Relaxed surfaces of CuNbF8 (P21)

Miller indices refer to the conventional cell with roughly a = 5.0 Å, b = 5.0 Å, c = 10.9 Å, beta = 104.5°. A slab's termination, or an adsorbate's site, needn't be the most stable one. Unless it was free, the lattice is the bulk crystal's, which may come from another functional.

A (001) slab (2 Cu, 16 F and 2 Nb atoms), relaxed in r2SCAN+rVV10:
20
Lattice="4.9924 0 0 0 4.9648 0 0 0 23.8023" pbc="T T F"
F 3.976 0.442 7.354
F 1.287 1.976 7.374
Nb 0.113 1.226 8.565
F 4.07 2.751 8.824
F 1.112 4.656 8.904
F 3.908 0.552 10.107
F 1.306 1.952 10.1
F 4.67 3.406 11.482
F 2.183 4.06 11.485
Cu 3.75 0.012 11.903
Cu 1.244 2.495 11.9
F 0.324 0.924 12.321
F 2.811 1.577 12.316
F 1.086 3.035 13.695
F 3.687 4.435 13.702
F 3.88 2.172 14.895
F 0.922 0.268 14.982
Nb 4.879 3.706 15.237
F 1.014 2.921 16.45
F 3.702 4.455 16.426

A (001) slab (4 Cu, 32 F and 4 Nb atoms), relaxed in r2SCAN+rVV10 with the first 26 atoms held:
40
Lattice="4.9924 0 0 0 4.9648 0 0 0 34.2094" pbc="T T F"
F 4.669 3.404 11.482
F 2.183 4.057 11.485
Cu 3.75 0.01 11.904
Cu 1.242 2.492 11.898
F 0.323 0.921 12.32
F 2.809 1.574 12.317
F 1.085 3.033 13.693
F 3.69 4.431 13.704
F 0.922 0.268 14.949
F 3.888 2.179 14.889
Nb 4.887 3.71 15.238
F 1.06 2.911 16.411
F 3.699 4.474 16.412
F 1.2 0.428 17.798
F 3.554 1.991 17.797
Nb 2.366 1.227 18.971
F 1.338 2.75 19.26
F 3.364 4.661 19.321
F 1.175 0.551 20.517
F 3.562 1.949 20.505
F 1.937 3.404 21.889
F 4.443 4.057 21.892
Cu 1.018 0.01 22.312
Cu 3.502 2.492 22.305
F 2.583 0.921 22.727
F 0.077 1.574 22.724
F 3.976 0.44 7.353
F 1.289 1.974 7.376
Nb 0.113 1.224 8.565
F 4.07 2.75 8.823
F 1.112 4.653 8.905
F 3.907 0.551 10.108
F 1.306 1.951 10.1
F 3.346 3.034 24.102
F 0.955 4.433 24.109
F 1.148 2.169 25.302
F 3.181 0.266 25.389
Nb 2.146 3.704 25.644
F 0.969 4.453 26.833
F 3.274 2.919 26.857
